Relaxed structures from a DFT study of Ge on Si's site at the single Shockley stacking fault (4,2) on (0001) in SiC (P63mc)

They can include metastable forms and reference structures, such as a clean host or a free molecule. Learned potentials proposed many of the starting structures, and made any amorphous part.

A guest at one site (C144GeSi143), relaxed in r2SCAN:
288
Lattice="9.2357 -5.3322 0 0 10.6644 0 -1.5393 -0.8887 30.214" pbc="T T T"
Si 4.618 -2.667 0.003
Si 7.697 -2.667 0.003
Si 0 -0.001 0.003
Si 3.079 -0.001 0.003
Si 6.157 0 0.003
Si 1.54 2.666 0.003
Si 4.619 2.666 0.003
Si 7.697 2.666 0.003
Si 0 5.331 0.003
Si 3.079 5.331 0.003
Si 6.158 5.332 0.003
Si 1.54 7.997 0.003
C 4.618 -2.667 1.896
C 7.697 -2.667 1.896
C 0.001 -0.001 1.896
C 3.079 -0.001 1.896
C 6.158 -0.001 1.896
C 1.54 2.666 1.896
C 4.618 2.666 1.896
C 7.697 2.666 1.896
C 0.001 5.332 1.896
C 3.079 5.332 1.896
C 6.158 5.332 1.896
C 1.54 7.998 1.896
Si 6.158 -3.555 2.52
Si 1.54 -0.889 2.52
Si 4.618 -0.889 2.52
Si 7.697 -0.889 2.52
Si 0.001 1.777 2.52
Si 3.079 1.777 2.52
Si 6.158 1.777 2.52
Si 1.54 4.443 2.52
Si 4.618 4.443 2.52
Si 7.697 4.443 2.52
Si 0.001 7.109 2.52
Si 3.079 7.109 2.52
C 6.158 -3.555 4.408
C 1.54 -0.889 4.408
C 4.618 -0.889 4.408
C 7.697 -0.889 4.408
C 0.001 1.777 4.408
C 3.079 1.777 4.408
C 6.158 1.777 4.408
C 1.54 4.443 4.408
C 4.618 4.443 4.408
C 7.697 4.443 4.408
C 0.001 7.109 4.408
C 3.079 7.109 4.408
Si 7.697 -4.444 5.034
Si 3.079 -1.778 5.034
Si 6.158 -1.778 5.034
Si 1.54 0.888 5.034
Si 4.618 0.888 5.034
Si 7.697 0.888 5.034
Si 0.001 3.554 5.034
Si 3.079 3.554 5.034
Si 6.158 3.554 5.034
Si 1.54 6.22 5.034
Si 4.618 6.22 5.034
Si 0.001 8.886 5.034
C 7.697 -4.444 6.922
C 3.079 -1.778 6.922
C 6.158 -1.778 6.922
C 1.54 0.888 6.922
C 4.618 0.888 6.922
C 7.697 0.888 6.922
C 0.001 3.554 6.922
C 3.079 3.554 6.922
C 6.158 3.554 6.922
C 1.54 6.22 6.922
C 4.618 6.22 6.922
C 0.001 8.886 6.922
Si 4.618 -2.667 7.553
Si 7.697 -2.667 7.553
Si 0.001 -0.001 7.553
Si 3.079 -0.001 7.553
Si 6.158 -0.001 7.553
Si 1.54 2.665 7.553
Si 4.618 2.665 7.553
Si 7.697 2.666 7.553
Si 0.001 5.332 7.553
Si 3.079 5.332 7.553
Si 6.158 5.332 7.553
Si 1.54 7.998 7.553
C 4.618 -2.667 9.446
C 7.697 -2.667 9.446
C 0.001 -0.001 9.446
C 3.079 -0.001 9.446
C 6.158 -0.001 9.446
C 1.54 2.665 9.446
C 4.619 2.666 9.446
C 7.697 2.666 9.446
C 0.001 5.331 9.446
C 3.079 5.332 9.446
C 6.158 5.332 9.446
C 1.54 7.998 9.446
Si 7.697 -4.444 10.071
Si 3.079 -1.778 10.071
Si 6.158 -1.778 10.07
Si 1.54 0.888 10.071
Si 4.618 0.888 10.07
Si 7.697 0.888 10.07
Si 0.001 3.554 10.071
Si 3.079 3.554 10.07
Si 6.158 3.554 10.071
Si 1.54 6.22 10.07
Si 4.618 6.22 10.07
Si 0.001 8.886 10.071
C 7.697 -4.444 11.959
C 3.079 -1.778 11.959
C 6.158 -1.778 11.958
C 1.54 0.888 11.959
C 4.618 0.888 11.958
C 7.697 0.888 11.958
C 0.001 3.554 11.959
C 3.079 3.554 11.958
C 6.158 3.554 11.959
C 1.54 6.22 11.958
C 4.619 6.22 11.958
C 0.001 8.886 11.959
Si 6.158 -3.555 12.585
Si 1.539 -0.889 12.586
Si 4.619 -0.89 12.584
Si 7.697 -0.889 12.584
Si 0.001 1.776 12.586
Si 3.079 1.777 12.585
Si 6.157 1.777 12.584
Si 1.54 4.443 12.584
Si 4.618 4.443 12.584
Si 7.697 4.443 12.586
Si 0.001 7.109 12.585
Si 3.08 7.109 12.584
C 6.158 -3.555 14.473
C 1.54 -0.889 14.475
C 4.619 -0.89 14.472
C 7.697 -0.888 14.472
C 0.001 1.777 14.475
C 3.079 1.777 14.473
C 6.157 1.776 14.472
C 1.54 4.444 14.472
C 4.617 4.442 14.472
C 7.697 4.443 14.475
C 0 7.109 14.473
C 3.08 7.108 14.472
Si 4.619 -2.667 15.099
Si 7.696 -2.665 15.098
Si 0 -0.001 15.104
Si 3.081 -0.001 15.098
Si 6.158 -0.001 15.099
Si 1.54 2.668 15.098
Si 4.618 2.665 15.1
Si 7.695 2.664 15.098
Si 0 5.332 15.099
Si 3.079 5.332 15.099
Si 6.156 5.331 15.098
Si 1.541 7.996 15.098
C 4.618 -2.667 16.988
C 7.696 -2.663 16.983
C 0 -0.001 16.998
C 3.083 -0.002 16.983
C 6.158 -0.001 16.987
C 1.541 2.67 16.983
C 4.619 2.666 16.988
C 7.694 2.662 16.983
C 0 5.331 16.988
C 3.079 5.332 16.987
C 6.153 5.331 16.983
C 1.542 7.995 16.983
Si 7.687 -4.438 17.611
Si 3.078 -1.778 17.619
Si 6.156 -1.776 17.619
Si 1.549 0.894 17.611
Si 4.62 0.888 17.619
Si 7.696 0.886 17.619
Si 0 3.554 17.619
Si 3.08 3.556 17.619
Si 6.158 3.555 17.619
Si 1.54 6.218 17.619
Si 4.616 6.221 17.619
Si 0 8.875 17.611
C 7.642 -4.413 19.494
C 3.077 -1.777 19.514
C 6.151 -1.771 19.515
C 1.594 0.92 19.494
C 4.627 0.891 19.515
C 7.694 0.879 19.514
C 0 3.551 19.514
C 3.086 3.561 19.515
C 6.16 3.556 19.514
C 1.542 6.211 19.515
C 4.609 6.223 19.515
C 0 8.824 19.494
Si 4.616 -2.665 20.14
Si 7.688 -2.656 20.139
Ge 0 -0.001 20.147
Si 3.093 0.002 20.139
Si 6.157 -0.001 20.14
Si 1.549 2.677 20.139
Si 4.62 2.667 20.14
Si 7.692 2.652 20.139
Si 0 5.329 20.14
Si 3.079 5.332 20.141
Si 6.143 5.334 20.139
Si 1.545 7.984 20.139
C 4.618 -2.667 22.029
C 7.697 -2.667 22.029
C 3.079 -0.001 22.03
C 6.157 -0.001 22.029
C 1.539 2.665 22.029
C 4.618 2.666 22.029
C 7.697 2.666 22.03
C 0 5.331 22.029
C 3.079 5.332 22.029
C 6.158 5.331 22.03
C 1.54 7.998 22.03
C 0 -0.001 22.101
Si 6.157 -3.555 22.662
Si 1.546 -0.893 22.677
Si 4.619 -0.889 22.662
Si 7.697 -0.889 22.662
Si 0 1.784 22.677
Si 3.079 1.777 22.662
Si 6.157 1.776 22.662
Si 1.54 4.443 22.662
Si 4.618 4.443 22.662
Si 7.69 4.439 22.677
Si 0 7.109 22.662
Si 3.079 7.109 22.662
C 6.158 -3.556 24.557
C 1.544 -0.892 24.567
C 4.619 -0.889 24.556
C 7.697 -0.889 24.556
C 0 1.782 24.567
C 3.078 1.777 24.557
C 6.157 1.777 24.556
C 1.54 4.443 24.556
C 4.618 4.443 24.556
C 7.692 4.44 24.567
C 0 7.11 24.557
C 3.079 7.109 24.556
Si 4.618 -2.667 25.182
Si 7.696 -2.665 25.186
Si 0 -0.001 25.185
Si 3.081 0 25.186
Si 6.157 -0.001 25.182
Si 1.541 2.667 25.186
Si 4.618 2.665 25.182
Si 7.696 2.664 25.186
Si 0 5.332 25.182
Si 3.079 5.332 25.182
Si 6.155 5.332 25.186
Si 1.541 7.996 25.186
C 4.618 -2.666 27.07
C 7.696 -2.666 27.073
C 0 -0.001 27.072
C 3.08 0 27.073
C 6.158 -0.001 27.07
C 1.541 2.666 27.073
C 4.619 2.666 27.07
C 7.697 2.664 27.073
C 0 5.331 27.07
C 3.079 5.332 27.07
C 6.156 5.332 27.073
C 1.54 7.996 27.073
Si 7.696 -4.444 27.698
Si 3.079 -1.778 27.698
Si 6.157 -1.778 27.698
Si 1.54 0.888 27.698
Si 4.619 0.889 27.698
Si 7.697 0.887 27.698
Si 0 3.554 27.698
Si 3.08 3.555 27.698
Si 6.157 3.554 27.698
Si 1.54 6.22 27.698
Si 4.618 6.221 27.698
Si 0 8.886 27.698
C 7.697 -4.444 29.586
C 3.079 -1.778 29.585
C 6.157 -1.778 29.585
C 1.54 0.888 29.586
C 4.619 0.888 29.585
C 7.697 0.888 29.585
C 0 3.554 29.585
C 3.079 3.554 29.585
C 6.158 3.554 29.585
C 1.54 6.22 29.585
C 4.618 6.221 29.585
C 0 8.886 29.586

A guest at one site (C144GeSi143), relaxed in r2SCAN:
288
Lattice="9.2357 -5.3322 0 0 10.6644 0 -1.5393 -0.8887 30.214" pbc="T T T"
Si 7.694 -2.666 -0.003
Si 9.234 0.002 -0.003
Si 7.699 2.666 -0.003
Si 6.158 5.334 -0.003
Si 1.538 7.996 -0.003
Si 4.619 7.996 -0.003
C 4.62 -2.675 1.892
C 7.687 -2.664 1.892
C 3.079 -0.063 1.872
C 0.002 0.001 1.892
C 6.155 0.001 1.892
C 1.485 2.697 1.872
C 4.672 2.697 1.872
C 7.705 2.668 1.892
C -0.007 5.338 1.892
C 3.078 5.329 1.892
C 6.164 5.339 1.892
C 1.537 7.989 1.892
Si 6.157 -3.555 2.519
Si 1.534 -0.902 2.518
Si 4.623 -0.902 2.518
Si 7.694 -0.888 2.518
Si -0.014 1.78 2.518
Ge 3.079 1.777 2.527
Si 6.171 1.78 2.518
Si 7.699 4.445 2.518
Si 1.53 4.454 2.518
Si 4.627 4.454 2.518
Si 0 7.109 2.519
Si 3.078 7.107 2.518
C 6.157 -3.555 4.409
C 1.539 -0.889 4.408
C 4.618 -0.889 4.408
C 7.697 -0.889 4.408
C 0 1.777 4.408
C 6.157 1.777 4.408
C 1.54 4.443 4.408
C 4.618 4.443 4.408
C 7.697 4.443 4.408
C 0 7.109 4.409
C 3.079 7.109 4.408
C 3.079 1.777 4.482
Si 7.696 -4.444 5.036
Si 3.079 -1.778 5.035
Si 6.158 -1.778 5.036
Si 7.697 0.888 5.036
Si 0 3.554 5.036
Si 6.157 3.554 5.036
Si 1.54 6.221 5.036
Si 4.618 6.221 5.036
Si 0 8.887 5.036
Si 1.533 0.885 5.051
Si 4.624 0.885 5.051
Si 3.079 3.562 5.052
C 7.696 -4.445 6.925
C 3.079 -1.777 6.924
C 6.158 -1.778 6.925
C 1.535 0.886 6.935
C 4.623 0.886 6.935
C 7.697 0.888 6.925
C 0 3.554 6.924
C 3.079 3.56 6.935
C 6.157 3.554 6.924
C 1.54 6.221 6.925
C 4.618 6.221 6.925
C -0.001 8.887 6.925
Si 4.618 -2.666 7.556
Si 7.697 -2.667 7.556
Si -0.003 -0.002 7.561
Si 3.079 -0.001 7.56
Si 6.16 -0.002 7.561
Si 1.539 2.666 7.56
Si 4.619 2.666 7.56
Si 7.696 2.665 7.556
Si 0.001 5.332 7.556
Si 3.079 5.335 7.561
Si 6.157 5.332 7.556
Si 1.539 7.998 7.556
C 4.618 -2.666 9.45
C 7.697 -2.667 9.45
C -0.002 -0.001 9.453
C 3.079 -0.001 9.452
C 6.159 -0.001 9.453
C 1.539 2.666 9.452
C 4.618 2.666 9.452
C 7.696 2.665 9.45
C 0.001 5.332 9.45
C 3.079 5.334 9.453
C 6.157 5.332 9.45
C 1.539 7.998 9.45
Si 7.696 -4.444 10.076
Si 3.079 -1.778 10.076
Si 6.158 -1.778 10.076
Si 1.539 0.888 10.076
Si 4.619 0.888 10.076
Si 7.697 0.888 10.076
Si 0 3.555 10.076
Si 3.079 3.555 10.076
Si 6.157 3.555 10.076
Si 1.539 6.221 10.076
Si 4.618 6.221 10.076
Si 0 8.886 10.076
C 7.696 -4.444 11.964
C 3.079 -1.778 11.963
C 6.157 -1.778 11.964
C 1.539 0.888 11.964
C 4.618 0.888 11.964
C 7.697 0.888 11.964
C 0 3.555 11.963
C 3.079 3.555 11.964
C 6.157 3.555 11.963
C 1.539 6.221 11.964
C 4.618 6.221 11.964
C 0 8.886 11.964
Si 6.157 -3.555 12.591
Si 1.539 -0.889 12.59
Si 4.618 -0.889 12.59
Si 7.696 -0.889 12.59
Si 0 1.777 12.59
Si 3.079 1.777 12.59
Si 6.157 1.777 12.59
Si 1.539 4.443 12.59
Si 4.618 4.443 12.59
Si 7.697 4.443 12.59
Si 0 7.109 12.591
Si 3.079 7.109 12.59
C 6.157 -3.555 14.479
C 1.539 -0.889 14.478
C 4.618 -0.889 14.478
C 7.696 -0.889 14.478
C 0 1.777 14.478
C 3.079 1.777 14.478
C 6.157 1.777 14.478
C 1.539 4.443 14.478
C 4.618 4.443 14.478
C 7.696 4.443 14.478
C 0 7.109 14.479
C 3.079 7.109 14.478
Si 4.618 -2.666 15.104
Si 7.696 -2.666 15.104
Si 0 0 15.104
Si 3.079 0 15.104
Si 6.157 0 15.104
Si 1.539 2.666 15.104
Si 4.618 2.666 15.104
Si 7.696 2.666 15.104
Si 0 5.332 15.104
Si 3.079 5.332 15.104
Si 6.157 5.332 15.104
Si 1.539 7.998 15.104
C 4.618 -2.666 16.992
C 7.696 -2.666 16.992
C 0 0 16.992
C 3.078 0 16.992
C 6.157 0 16.992
C 1.539 2.666 16.992
C 4.618 2.666 16.992
C 7.696 2.666 16.992
C 0 5.332 16.992
C 3.078 5.332 16.992
C 6.157 5.332 16.992
C 1.539 7.998 16.992
Si 7.696 -4.444 17.623
Si 3.078 -1.778 17.623
Si 6.157 -1.778 17.623
Si 1.539 0.889 17.623
Si 4.618 0.889 17.623
Si 7.696 0.888 17.623
Si 0 3.555 17.623
Si 3.078 3.555 17.623
Si 6.157 3.555 17.623
Si 1.539 6.221 17.623
Si 4.618 6.221 17.623
Si 0 8.887 17.623
C 7.696 -4.444 19.516
C 3.078 -1.777 19.516
C 6.157 -1.778 19.516
C 1.539 0.889 19.516
C 4.618 0.889 19.516
C 7.696 0.889 19.516
C 0 3.555 19.516
C 3.078 3.555 19.516
C 6.157 3.555 19.516
C 1.539 6.221 19.516
C 4.618 6.221 19.516
C 0 8.887 19.516
Si 4.618 -2.666 20.14
Si 7.696 -2.666 20.14
Si 0 0 20.14
Si 3.078 0 20.141
Si 6.157 0 20.14
Si 1.539 2.666 20.141
Si 4.618 2.666 20.14
Si 7.696 2.666 20.14
Si 0 5.332 20.14
Si 3.078 5.332 20.14
Si 6.157 5.332 20.14
Si 1.539 7.998 20.14
C 4.618 -2.666 22.027
C 7.696 -2.666 22.027
C 0 0 22.028
C 3.078 0 22.028
C 6.157 0 22.027
C 1.539 2.666 22.028
C 4.617 2.666 22.027
C 7.696 2.666 22.027
C 0 5.332 22.027
C 3.078 5.332 22.027
C 6.157 5.332 22.027
C 1.539 7.998 22.027
Si 6.157 -3.555 22.659
Si 1.539 -0.889 22.659
Si 4.617 -0.889 22.659
Si 7.696 -0.889 22.659
Si 0 1.777 22.659
Si 3.078 1.777 22.659
Si 6.157 1.777 22.659
Si 1.539 4.443 22.659
Si 4.617 4.443 22.659
Si 7.696 4.444 22.659
Si 0 7.11 22.659
Si 3.078 7.11 22.659
C 6.157 -3.555 24.551
C 1.539 -0.889 24.553
C 4.617 -0.889 24.552
C 7.696 -0.889 24.551
C 0 1.777 24.553
C 3.078 1.777 24.553
C 6.157 1.777 24.551
C 1.539 4.443 24.552
C 4.617 4.443 24.551
C 7.696 4.444 24.552
C 0 7.11 24.551
C 3.078 7.11 24.551
Si 4.618 -2.666 25.176
Si 7.696 -2.666 25.177
Si 0 0 25.178
Si 3.078 0 25.178
Si 6.157 0 25.176
Si 1.539 2.666 25.178
Si 4.618 2.666 25.177
Si 7.696 2.666 25.176
Si 0 5.333 25.176
Si 3.078 5.333 25.176
Si 6.156 5.332 25.176
Si 1.539 7.998 25.177
C 4.619 -2.667 27.063
C 7.696 -2.666 27.064
C 0 0 27.066
C 3.078 0 27.066
C 6.158 -0.001 27.063
C 1.539 2.666 27.066
C 4.618 2.666 27.064
C 7.695 2.666 27.063
C 0 5.333 27.063
C 3.078 5.333 27.063
C 6.156 5.331 27.063
C 1.539 7.998 27.064
Si 7.694 -4.444 27.69
Si 3.08 -1.779 27.69
Si 6.157 -1.778 27.691
Si 1.539 0.889 27.696
Si 4.62 0.888 27.69
Si 7.696 0.889 27.69
Si -0.001 3.557 27.69
Si 3.079 3.557 27.69
Si 6.157 3.555 27.691
Si 1.539 6.221 27.691
Si 4.618 6.221 27.69
Si -0.002 8.886 27.69
C 7.692 -4.445 29.575
C 3.081 -1.781 29.575
C 6.157 -1.777 29.58
C 1.539 0.889 29.59
C 4.622 0.888 29.575
C 7.696 0.889 29.578
C -0.001 3.559 29.575
C 3.08 3.559 29.575
C 6.157 3.555 29.58
C 1.539 6.22 29.58
C 4.618 6.221 29.578
C -0.003 8.884 29.575
Si -1.539 -0.889 30.21
Si 1.539 -0.9 30.203
Si 4.617 -0.889 30.21
Si -0.01 1.783 30.203
Si 3.088 1.783 30.203
Si 1.539 4.443 30.21

A guest at one site (C144GeSi143), relaxed in r2SCAN:
288
Lattice="9.2357 -5.3322 0 0 10.6644 0 -1.5393 -0.8887 30.214" pbc="T T T"
Si 4.621 -2.667 0
Si 7.693 -2.651 -0.001
Ge 0 0.001 0.001
Si 3.093 -0.004 -0.001
Si 6.158 0 -0.001
Si 1.543 2.681 -0.001
Si 4.615 2.665 0
Si 7.686 2.656 -0.001
Si 0 5.336 0
Si 3.079 5.333 -0.001
Si 6.143 5.328 -0.001
Si 1.55 7.988 -0.001
C 4.619 -2.666 1.895
C 7.698 -2.665 1.894
C 3.079 -0.001 1.894
C 6.158 0 1.895
C 1.539 2.667 1.894
C 4.617 2.666 1.895
C 7.696 2.667 1.894
C 0.001 5.333 1.895
C 3.079 5.333 1.895
C 6.158 5.331 1.894
C 1.541 7.999 1.894
C 0 0 1.964
Si 6.159 -3.555 2.52
Si 1.546 -0.892 2.536
Si 4.619 -0.889 2.521
Si 7.697 -0.888 2.521
Si 0 1.785 2.536
Si 3.078 1.777 2.52
Si 6.157 1.778 2.521
Si 1.539 4.445 2.521
Si 4.618 4.443 2.521
Si 7.691 4.44 2.536
Si 0 7.111 2.52
Si 3.08 7.11 2.521
C 6.158 -3.555 4.409
C 1.544 -0.891 4.42
C 4.619 -0.889 4.41
C 7.697 -0.888 4.41
C 0.001 1.783 4.42
C 3.078 1.777 4.409
C 6.157 1.777 4.41
C 1.54 4.444 4.41
C 4.618 4.443 4.41
C 7.693 4.441 4.42
C 0.001 7.11 4.409
C 3.08 7.11 4.41
Si 7.696 -4.443 5.04
Si 3.082 -1.779 5.041
Si 6.158 -1.777 5.036
Si 1.541 0.889 5.04
Si 4.618 0.888 5.036
Si 7.697 0.89 5.036
Si 0.001 3.558 5.041
Si 3.078 3.555 5.036
Si 6.155 3.553 5.041
Si 1.54 6.222 5.036
Si 4.619 6.221 5.036
Si 0.001 8.886 5.04
C 7.697 -4.443 6.927
C 3.081 -1.778 6.928
C 6.158 -1.777 6.924
C 1.54 0.889 6.927
C 4.618 0.889 6.924
C 7.697 0.889 6.924
C 0.001 3.557 6.928
C 3.079 3.555 6.924
C 6.156 3.554 6.928
C 1.54 6.221 6.924
C 4.619 6.221 6.924
C 0.001 8.887 6.927
Si 4.62 -2.667 7.557
Si 7.697 -2.665 7.557
Si 0.001 0 7.557
Si 3.08 0 7.557
Si 6.158 0 7.556
Si 1.54 2.667 7.557
Si 4.617 2.666 7.557
Si 7.696 2.666 7.557
Si 0.001 5.334 7.557
Si 3.079 5.332 7.556
Si 6.157 5.332 7.557
Si 1.54 7.998 7.557
C 6.158 0 9.449
C 3.079 5.332 9.449
C 4.619 -2.666 9.45
C 7.697 -2.666 9.45
C 0.001 0 9.45
C 3.079 0 9.45
C 1.54 2.667 9.45
C 4.618 2.666 9.45
C 7.697 2.666 9.45
C 0.001 5.333 9.45
C 6.158 5.332 9.45
C 1.54 7.998 9.45
Si 7.697 -4.443 10.075
Si 3.079 -1.777 10.075
Si 6.158 -1.777 10.075
Si 1.54 0.889 10.075
Si 4.618 0.889 10.075
Si 7.697 0.889 10.075
Si 0.001 3.555 10.075
Si 3.079 3.555 10.075
Si 6.157 3.555 10.075
Si 1.54 6.221 10.075
Si 4.618 6.221 10.075
Si 0.001 8.887 10.075
C 7.697 -4.443 11.962
C 3.079 -1.777 11.962
C 6.158 -1.777 11.962
C 1.54 0.889 11.962
C 4.618 0.889 11.962
C 7.697 0.889 11.962
C 0.001 3.555 11.962
C 3.079 3.555 11.962
C 6.158 3.555 11.962
C 1.54 6.221 11.962
C 4.618 6.221 11.962
C 0.001 8.887 11.962
Si 6.158 -3.554 12.589
Si 1.54 -0.888 12.589
Si 4.618 -0.888 12.589
Si 7.697 -0.888 12.589
Si 0.001 1.778 12.589
Si 3.079 1.778 12.589
Si 6.158 1.778 12.589
Si 1.54 4.444 12.589
Si 4.618 4.444 12.589
Si 7.697 4.444 12.589
Si 0.001 7.11 12.589
Si 3.079 7.11 12.589
C 6.158 -3.554 14.477
C 1.54 -0.888 14.477
C 4.618 -0.888 14.477
C 7.697 -0.888 14.477
C 0 1.778 14.477
C 3.079 1.778 14.477
C 6.158 1.778 14.477
C 1.54 4.444 14.477
C 4.618 4.444 14.477
C 7.697 4.444 14.477
C 0 7.11 14.477
C 3.079 7.11 14.477
Si 4.618 -2.666 15.103
Si 7.697 -2.666 15.103
Si 0 0 15.103
Si 3.079 0 15.103
Si 6.158 0 15.103
Si 1.54 2.667 15.103
Si 4.618 2.667 15.103
Si 7.697 2.667 15.103
Si 0 5.333 15.103
Si 3.079 5.333 15.103
Si 6.158 5.333 15.103
Si 1.54 7.999 15.103
C 4.618 -2.666 16.991
C 7.697 -2.666 16.991
C 0 0.001 16.991
C 3.079 0.001 16.991
C 6.158 0.001 16.991
C 1.54 2.667 16.991
C 4.618 2.667 16.991
C 7.697 2.667 16.991
C 0 5.333 16.991
C 3.079 5.333 16.991
C 6.158 5.333 16.991
C 1.54 7.999 16.991
Si 7.697 -4.443 17.622
Si 3.079 -1.777 17.622
Si 6.158 -1.777 17.622
Si 1.54 0.889 17.622
Si 4.618 0.889 17.622
Si 7.697 0.889 17.622
Si 0 3.555 17.622
Si 3.079 3.555 17.622
Si 6.157 3.555 17.622
Si 1.54 6.222 17.622
Si 4.618 6.222 17.622
Si 0 8.888 17.622
C 7.697 -4.443 19.515
C 3.079 -1.777 19.515
C 6.157 -1.777 19.515
C 1.54 0.889 19.515
C 4.618 0.889 19.515
C 7.697 0.889 19.515
C 0 3.556 19.515
C 3.079 3.555 19.515
C 6.157 3.556 19.515
C 1.54 6.222 19.515
C 4.618 6.222 19.515
C 0 8.888 19.515
Si 4.618 -2.665 20.14
Si 7.697 -2.665 20.14
Si 0 0.001 20.14
Si 3.079 0.001 20.14
Si 6.157 0.001 20.139
Si 1.539 2.667 20.14
Si 4.618 2.667 20.14
Si 7.697 2.667 20.14
Si 0.001 5.333 20.14
Si 3.079 5.333 20.14
Si 6.157 5.333 20.14
Si 1.54 7.999 20.14
C 4.618 -2.665 22.026
C 7.697 -2.665 22.027
C 0 0.001 22.027
C 3.079 0 22.026
C 6.157 0.001 22.026
C 1.539 2.667 22.026
C 4.618 2.667 22.027
C 7.697 2.667 22.027
C 0.001 5.333 22.026
C 3.079 5.333 22.026
C 6.157 5.333 22.027
C 1.54 7.999 22.027
Si 6.157 -3.554 22.658
Si 1.54 -0.888 22.658
Si 4.618 -0.888 22.659
Si 7.697 -0.887 22.658
Si 0 1.778 22.658
Si 3.078 1.778 22.658
Si 6.157 1.778 22.658
Si 1.54 4.444 22.659
Si 4.618 4.444 22.658
Si 7.697 4.444 22.659
Si 0 7.11 22.658
Si 3.08 7.11 22.658
C 7.697 -0.885 24.55
C 3.077 1.777 24.55
C 3.081 7.109 24.55
C 6.158 -3.554 24.551
C 1.539 -0.889 24.552
C 4.618 -0.888 24.553
C 0 1.778 24.551
C 6.157 1.779 24.551
C 1.54 4.444 24.553
C 4.618 4.444 24.552
C 7.697 4.444 24.552
C 0.001 7.111 24.551
Si 4.619 -2.666 25.177
Si 7.697 -2.662 25.173
Si 0 0.001 25.177
Si 3.078 0 25.177
Si 6.157 0.002 25.177
Si 1.539 2.666 25.177
Si 4.615 2.665 25.173
Si 7.697 2.667 25.177
Si 0 5.334 25.177
Si 3.08 5.332 25.177
Si 6.157 5.333 25.177
Si 1.543 7.997 25.173
C 4.62 -2.666 27.066
C 7.697 -2.658 27.058
C 0 0 27.066
C 3.077 -0.001 27.066
C 6.157 0.003 27.065
C 1.537 2.666 27.066
C 4.611 2.663 27.058
C 7.697 2.668 27.066
C 0.001 5.335 27.065
C 3.08 5.331 27.066
C 6.158 5.332 27.066
C 1.546 7.995 27.058
Si 7.697 -4.432 27.682
Si 3.081 -1.778 27.692
Si 6.158 -1.774 27.692
Si 1.538 0.889 27.694
Si 4.615 0.888 27.692
Si 7.697 0.891 27.694
Si 6.148 3.55 27.682
Si 0 3.559 27.692
Si 3.076 3.554 27.692
Si 1.542 6.22 27.692
Si 4.619 6.221 27.694
Si 0.01 8.882 27.682
C 7.697 -4.378 29.559
C 3.088 -1.78 29.581
C 6.156 -1.767 29.581
C 1.537 0.887 29.583
C 4.61 0.883 29.581
C 7.697 0.893 29.583
C 6.102 3.523 29.559
C 0.002 3.565 29.581
C 3.069 3.552 29.581
C 1.547 6.215 29.581
C 4.621 6.22 29.583
C 0.056 8.855 29.559
